Relaxed structures from a DFT study of CH2NCH adsorbed on Ni-terminated δ-Ni2Si(100) (axes b < a < c)

They can include metastable forms and reference structures, such as a clean host or a free molecule. Learned potentials proposed many of the starting structures, and made any amorphous part.

A slab (C2H3NNi48Si24), relaxed in rev-vdW-DF2 with the first 32 atoms held:
78
Lattice="10.2355 0 0 -0.551 10.2207 0 0 0 22.5" pbc="T T F"
Ni 0.311 1.679 6
Ni 7.85 4.234 6
Ni 5.154 6.789 6
Ni 2.457 9.344 6
Ni 4.737 0.949 6.646
Ni 2.041 3.504 6.646
Ni 9.58 6.059 6.646
Ni 6.883 8.614 6.646
Si 9.008 0.055 6.872
Si 6.311 2.61 6.872
Si 3.615 5.165 6.872
Si 0.918 7.72 6.872
Si 2.542 1.332 7.232
Si -0.155 3.887 7.232
Si 7.384 6.443 7.232
Si 4.687 8.998 7.232
Ni 8.507 2.226 7.459
Ni 5.81 4.782 7.459
Ni 3.114 7.337 7.459
Ni 0.417 9.892 7.459
Ni 6.777 0.401 8.104
Ni 4.081 2.956 8.104
Ni 1.384 5.511 8.104
Ni 8.923 8.067 8.104
Ni 0.762 2.154 8.508
Ni 8.3 4.709 8.508
Ni 5.604 7.264 8.508
Ni 2.907 9.819 8.508
Ni 9.268 0.329 9.154
Ni 6.571 2.884 9.154
Ni 3.874 5.439 9.154
Ni 1.178 7.994 9.154
Si 4.996 1.222 9.347
Si 2.303 3.774 9.343
Si 9.834 6.329 9.305
Si 7.138 8.89 9.344
Si 8.733 2.463 9.791
Si 6.036 5.021 9.791
Si 3.34 7.573 9.793
Si 0.641 10.132 9.79
Ni 2.775 1.577 9.929
Ni 0.08 4.131 9.917
Ni 7.614 6.692 9.915
Ni 4.919 9.245 9.927
Ni 7.193 0.843 10.536
Ni 4.501 3.394 10.535
Ni 1.811 5.933 10.55
Ni 9.322 8.517 10.545
Ni 0.358 1.723 11.046
Ni 7.889 4.271 11.049
Ni 5.194 6.838 11.046
Ni 2.494 9.382 11.043
Ni 9.562 6.045 11.514
Ni 4.715 0.926 11.577
Ni 2.01 3.497 11.574
Ni 6.874 8.584 11.575
Si 0.854 7.656 12.144
Ni 8.488 2.192 12.216
Ni 5.779 4.76 12.212
Si 7.391 6.424 12.248
Ni 3.091 7.308 12.225
Ni 0.391 9.87 12.217
Si 2.525 1.324 12.261
Si 6.249 2.543 12.272
Si -0.176 3.891 12.253
Si 3.536 5.093 12.271
Si 4.676 8.979 12.259
Si 8.388 10.189 12.278
Ni 6.742 0.361 12.893
Ni 4.045 2.921 12.892
Ni 1.317 5.509 12.969
Ni 8.918 8.009 12.971
C 0.85 5.931 14.768
C 9.305 7.67 14.943
N 0.014 6.731 15.221
H 8.312 7.384 15.321
H 9.603 8.668 15.301
H 1.465 5.351 15.482

A slab (C2H3NNi48Si24), relaxed in rev-vdW-DF2 with the first 32 atoms held:
78
Lattice="10.2355 0 0 -0.551 10.2207 0 0 0 22.5" pbc="T T F"
Ni 0.311 1.679 6
Ni 7.85 4.234 6
Ni 5.154 6.789 6
Ni 2.457 9.344 6
Ni 4.737 0.949 6.646
Ni 2.041 3.504 6.646
Ni 9.58 6.059 6.646
Ni 6.883 8.614 6.646
Si 9.008 0.055 6.872
Si 6.311 2.61 6.872
Si 3.615 5.165 6.872
Si 0.918 7.72 6.872
Si 2.542 1.332 7.232
Si -0.155 3.887 7.232
Si 7.384 6.443 7.232
Si 4.687 8.998 7.232
Ni 8.507 2.226 7.459
Ni 5.81 4.782 7.459
Ni 3.114 7.337 7.459
Ni 0.417 9.892 7.459
Ni 6.777 0.401 8.104
Ni 4.081 2.956 8.104
Ni 1.384 5.511 8.104
Ni 8.923 8.067 8.104
Ni 0.762 2.154 8.508
Ni 8.3 4.709 8.508
Ni 5.604 7.264 8.508
Ni 2.907 9.819 8.508
Ni 9.268 0.329 9.154
Ni 6.571 2.884 9.154
Ni 3.874 5.439 9.154
Ni 1.178 7.994 9.154
Si 5.008 1.215 9.346
Si 2.292 3.772 9.26
Si 9.829 6.338 9.349
Si 7.142 8.886 9.352
Si 8.733 2.463 9.791
Si 6.039 5.014 9.778
Si 3.338 7.579 9.781
Si 0.641 10.128 9.796
Ni 2.784 1.573 9.883
Ni 0.076 4.134 9.916
Ni 7.616 6.686 9.939
Ni 4.922 9.246 9.939
Ni 7.203 0.841 10.539
Ni 1.76 5.977 10.548
Ni 9.336 8.509 10.536
Ni 4.517 3.355 10.597
Ni 7.894 4.278 11.041
Ni 5.195 6.839 11.04
Ni 2.507 9.389 11.038
Ni 0.346 1.715 11.072
Ni 2.037 3.476 11.454
Ni 4.714 0.948 11.591
Ni 9.586 6.024 11.589
Ni 6.87 8.595 11.585
Si 3.582 5.149 11.936
Si 2.51 1.291 12.174
Ni 8.479 2.202 12.233
Si -0.161 3.866 12.238
Ni 5.8 4.762 12.21
Ni 3.085 7.33 12.232
Ni 0.395 9.835 12.229
Si 6.241 2.541 12.269
Si 7.386 6.426 12.267
Si 0.848 7.616 12.31
Si 4.678 8.99 12.269
Si 8.397 10.204 12.291
Ni 6.75 0.365 12.903
Ni 8.891 8.023 12.909
Ni 3.966 2.929 13.02
Ni 1.435 5.392 12.963
N 3.098 3.75 14.487
C 2.126 4.592 14.515
C 3.892 2.791 15.018
H 3.426 1.876 15.398
H 4.844 3.108 15.454
H 1.728 4.803 15.527

A slab (C2H3NNi48Si24), relaxed in rev-vdW-DF2 with the first 32 atoms held:
78
Lattice="10.2355 0 0 -0.551 10.2207 0 0 0 22.5" pbc="T T F"
Ni 0.311 1.679 6
Ni 7.85 4.234 6
Ni 5.154 6.789 6
Ni 2.457 9.344 6
Ni 4.737 0.949 6.646
Ni 2.041 3.504 6.646
Ni 9.58 6.059 6.646
Ni 6.883 8.614 6.646
Si 9.008 0.055 6.872
Si 6.311 2.61 6.872
Si 3.615 5.165 6.872
Si 0.918 7.72 6.872
Si 2.542 1.332 7.232
Si -0.155 3.887 7.232
Si 7.384 6.443 7.232
Si 4.687 8.998 7.232
Ni 8.507 2.226 7.459
Ni 5.81 4.782 7.459
Ni 3.114 7.337 7.459
Ni 0.417 9.892 7.459
Ni 6.777 0.401 8.104
Ni 4.081 2.956 8.104
Ni 1.384 5.511 8.104
Ni 8.923 8.067 8.104
Ni 0.762 2.154 8.508
Ni 8.3 4.709 8.508
Ni 5.604 7.264 8.508
Ni 2.907 9.819 8.508
Ni 9.268 0.329 9.154
Ni 6.571 2.884 9.154
Ni 3.874 5.439 9.154
Ni 1.178 7.994 9.154
Si 9.828 6.315 9.251
Si 7.133 8.895 9.349
Si 4.994 1.23 9.363
Si 2.306 3.764 9.377
Si 0.66 10.153 9.738
Si 8.74 2.465 9.802
Si 6.03 5.024 9.796
Si 3.358 7.579 9.779
Ni 0.074 4.126 9.927
Ni 7.622 6.701 9.901
Ni 4.926 9.255 9.939
Ni 2.774 1.585 9.96
Ni 7.193 0.851 10.54
Ni 4.494 3.397 10.541
Ni 1.854 5.882 10.527
Ni 9.329 8.596 10.575
Ni 5.221 6.867 11.023
Ni 2.485 9.41 11.025
Ni 0.357 1.6 11.102
Ni 7.855 4.279 11.078
Ni 9.534 6.073 11.454
Ni 4.721 0.933 11.595
Ni 1.96 3.508 11.636
Ni 6.914 8.591 11.6
Si 0.947 7.714 11.726
Ni 8.477 2.203 12.223
Si -0.204 3.892 12.234
Ni 5.713 4.783 12.229
Si 7.34 6.413 12.229
Ni 3.132 7.308 12.209
Si 8.421 10.208 12.23
Si 2.514 1.309 12.284
Si 6.239 2.57 12.291
Si 4.704 8.994 12.278
Si 3.449 5.081 12.386
Ni 0.435 9.777 12.51
Ni 6.762 0.381 12.902
Ni 4.029 2.917 12.907
Ni 1.173 5.729 12.955
Ni 8.953 7.924 12.989
C 0.031 6.63 14.217
C 0.741 8.951 14.368
H 1.807 8.686 14.465
N -0.14 7.897 14.599
H 9.61 5.932 14.763
H 0.451 9.862 14.911

A slab (C2H3NNi48Si24), relaxed in rev-vdW-DF2 with the first 32 atoms held:
78
Lattice="10.2355 0 0 -0.551 10.2207 0 0 0 22.5" pbc="T T F"
Ni 0.311 1.679 6
Ni 7.85 4.234 6
Ni 5.154 6.789 6
Ni 2.457 9.344 6
Ni 4.737 0.949 6.646
Ni 2.041 3.504 6.646
Ni 9.58 6.059 6.646
Ni 6.883 8.614 6.646
Si 9.008 0.055 6.872
Si 6.311 2.61 6.872
Si 3.615 5.165 6.872
Si 0.918 7.72 6.872
Si 2.542 1.332 7.232
Si -0.155 3.887 7.232
Si 7.384 6.443 7.232
Si 4.687 8.998 7.232
Ni 8.507 2.226 7.459
Ni 5.81 4.782 7.459
Ni 3.114 7.337 7.459
Ni 0.417 9.892 7.459
Ni 6.777 0.401 8.104
Ni 4.081 2.956 8.104
Ni 1.384 5.511 8.104
Ni 8.923 8.067 8.104
Ni 0.762 2.154 8.508
Ni 8.3 4.709 8.508
Ni 5.604 7.264 8.508
Ni 2.907 9.819 8.508
Ni 9.268 0.329 9.154
Ni 6.571 2.884 9.154
Ni 3.874 5.439 9.154
Ni 1.178 7.994 9.154
Si 2.283 3.768 9.239
Si 5.001 1.218 9.377
Si 9.837 6.329 9.394
Si 7.142 8.889 9.35
Si 8.721 2.468 9.78
Si 6.058 5.017 9.781
Si 3.346 7.59 9.771
Si 0.641 10.133 9.787
Ni 2.781 1.583 9.906
Ni 0.076 4.135 9.939
Ni 7.625 6.699 9.927
Ni 4.918 9.241 9.939
Ni 7.168 0.814 10.522
Ni 9.358 8.484 10.545
Ni 4.525 3.366 10.568
Ni 1.785 6 10.569
Ni 0.334 1.728 11.04
Ni 7.933 4.321 11.048
Ni 5.241 6.846 11.035
Ni 2.507 9.424 11.024
Ni 2.028 3.539 11.429
Ni 4.672 0.974 11.632
Ni 6.894 8.612 11.588
Ni 9.64 5.967 11.673
Si 3.637 5.188 11.906
Ni 8.396 2.206 12.134
Si 2.472 1.37 12.233
Ni 5.827 4.759 12.214
Ni 3.138 7.393 12.183
Ni 0.404 9.866 12.207
Si 8.961 0.017 12.282
Si -0.125 3.767 12.344
Si 7.429 6.434 12.263
Si 0.872 7.655 12.257
Si 4.712 9.028 12.272
Si 6.154 2.544 12.358
Ni 6.755 0.389 12.913
Ni 8.917 8.046 12.907
Ni 3.812 3.061 13.006
Ni 1.577 5.546 12.991
C 0.427 3.491 14.247
C 2.783 4.171 14.213
H 0.695 2.423 14.355
N 1.52 4.369 14.568
H 3.484 4.845 14.743
H 9.794 3.74 14.876

A slab (C2H3NNi48Si24), relaxed in rev-vdW-DF2 with the first 32 atoms held:
78
Lattice="10.2355 0 0 -0.551 10.2207 0 0 0 22.5" pbc="T T F"
Ni 0.311 1.679 6
Ni 7.85 4.234 6
Ni 5.154 6.789 6
Ni 2.457 9.344 6
Ni 4.737 0.949 6.646
Ni 2.041 3.504 6.646
Ni 9.58 6.059 6.646
Ni 6.883 8.614 6.646
Si 9.008 0.055 6.872
Si 6.311 2.61 6.872
Si 3.615 5.165 6.872
Si 0.918 7.72 6.872
Si 2.542 1.332 7.232
Si -0.155 3.887 7.232
Si 7.384 6.443 7.232
Si 4.687 8.998 7.232
Ni 8.507 2.226 7.459
Ni 5.81 4.782 7.459
Ni 3.114 7.337 7.459
Ni 0.417 9.892 7.459
Ni 6.777 0.401 8.104
Ni 4.081 2.956 8.104
Ni 1.384 5.511 8.104
Ni 8.923 8.067 8.104
Ni 0.762 2.154 8.508
Ni 8.3 4.709 8.508
Ni 5.604 7.264 8.508
Ni 2.907 9.819 8.508
Ni 9.268 0.329 9.154
Ni 6.571 2.884 9.154
Ni 3.874 5.439 9.154
Ni 1.178 7.994 9.154
Si 2.285 3.772 9.235
Si 7.146 8.885 9.349
Si 5.008 1.215 9.356
Si 9.831 6.337 9.372
Si 8.736 2.463 9.792
Si 6.045 5.019 9.784
Si 3.341 7.591 9.773
Si 0.644 10.123 9.787
Ni 2.788 1.584 9.882
Ni 0.07 4.137 9.92
Ni 7.619 6.685 9.944
Ni 4.931 9.247 9.936
Ni 7.195 0.849 10.546
Ni 1.759 5.985 10.545
Ni 9.339 8.497 10.539
Ni 4.525 3.373 10.582
Ni 2.526 9.425 11.033
Ni 0.361 1.703 11.055
Ni 7.884 4.27 11.053
Ni 5.196 6.832 11.057
Ni 2.048 3.496 11.42
Ni 4.705 0.979 11.609
Ni 9.591 5.989 11.624
Ni 6.877 8.6 11.581
Si 3.591 5.161 11.917
Si 2.496 1.327 12.189
Ni 8.49 2.194 12.221
Ni 5.788 4.747 12.246
Ni 3.075 7.355 12.192
Ni 0.415 9.819 12.207
Si 6.25 2.54 12.271
Si -0.131 3.837 12.259
Si 7.375 6.422 12.268
Si 0.839 7.585 12.306
Si 4.687 9.006 12.264
Si 8.418 10.203 12.285
Ni 6.76 0.369 12.908
Ni 8.889 8.019 12.908
Ni 3.964 2.981 13.033
Ni 1.502 5.324 12.985
H 1.393 2.374 14.164
C 2.769 4.662 14.26
C 2.474 2.289 14.376
H 3.363 5.465 14.731
N 3.115 3.461 14.755
H 2.765 1.417 14.969
